Relaxed structures: Fm-3m PbF2(110) on F-43m CdSe(110)

1 cell of PbF2(110) on 1 of CdSe(110), with [1-10] along [1-10]; the film is strained by +3.7% and +3.7% in the plane and −3.9% along its normal. The learned potential PET-MAD placed the film on the substrate, for up to three pairs of terminations. DFT then relaxed up to 6 Å on each side of the interface, with the rest of the substrate held and the rest of the film rigid, and the same atoms of each slab alone.

The interface (11 Cd, 18 F, 9 Pb and 11 Se atoms), relaxed in r2SCAN+rVV10:
49
Lattice="4.3211 0 0 0 6.1109 0 0 0 53.76" pbc="T T F"
Se 2.166 1.693 7
Cd 0.005 0.479 7.732
Cd 2.165 3.071 9.224
Se 0.004 4.598 9.394
Se 2.165 1.574 11.461
Cd 0.005 0.041 11.55
Cd 2.161 3.055 13.656
Se 0 4.583 13.656
Cd 0 0 15.817
Se 2.161 1.528 15.817
Cd 2.161 3.055 17.977
Se 0 4.583 17.977
Cd 0 0 20.138
Se 2.161 1.528 20.138
Cd 2.161 3.055 22.298
Se 0 4.583 22.298
Se 2.163 1.521 24.45
Cd 0.002 6.102 24.461
Cd 2.163 3.038 26.612
Se 0.003 4.578 26.629
Cd 0.007 0.257 28.541
Se 2.167 1.635 28.821
F 0.011 5.512 30.61
Pb 2.171 3.896 30.906
F 0.011 2.836 31.268
Pb 0.01 0.915 32.719
F 2.172 2.326 32.745
F 2.171 5.434 32.814
F 0.011 2.356 34.745
Pb 2.168 3.933 34.812
F 0.014 5.338 34.84
Pb 0.012 0.843 36.787
F 2.17 2.332 36.785
F 2.172 5.468 36.788
F 0.012 2.412 38.79
Pb 2.172 3.899 38.79
F 0.01 5.387 38.788
Pb 0.012 0.843 40.792
F 2.17 2.332 40.79
F 2.172 5.468 40.793
F 0.009 2.421 42.789
Pb 2.169 3.9 42.765
F 0.012 5.37 42.784
Pb 4.306 0.842 44.94
F 2.154 2.423 44.899
F 2.152 5.381 44.891
F 0.063 2.493 46.679
Pb 1.986 3.897 46.725
F 0.05 5.287 46.662

The strained slab of Fm-3m PbF2(110) alone (18 F and 9 Pb atoms), relaxed in r2SCAN+rVV10:
27
Lattice="4.3211 0 0 0 6.1109 0 0 0 30.24" pbc="T T F"
Pb 1.999 3.902 7.221
F 0.064 2.502 7.268
F 0.06 5.292 7.274
Pb 4.313 0.847 8.995
F 2.153 2.418 9.027
F 2.152 5.39 9.027
F 0.009 2.433 11.134
F 0.009 5.374 11.137
Pb 2.177 3.904 11.159
Pb 0.013 0.849 13.114
F 2.172 2.337 13.112
F 2.173 5.473 13.115
F 0.013 2.418 15.118
Pb 2.174 3.904 15.117
F 0.011 5.393 15.115
Pb 0.013 0.849 17.12
F 2.172 2.337 17.118
F 2.173 5.473 17.12
F 0.011 2.427 19.116
Pb 2.171 3.905 19.093
F 0.013 5.375 19.111
F 2.155 2.428 21.226
F 2.153 5.386 21.218
Pb 4.307 0.847 21.267
F 0.064 2.498 23.006
F 0.051 5.293 22.99
Pb 1.988 3.902 23.052
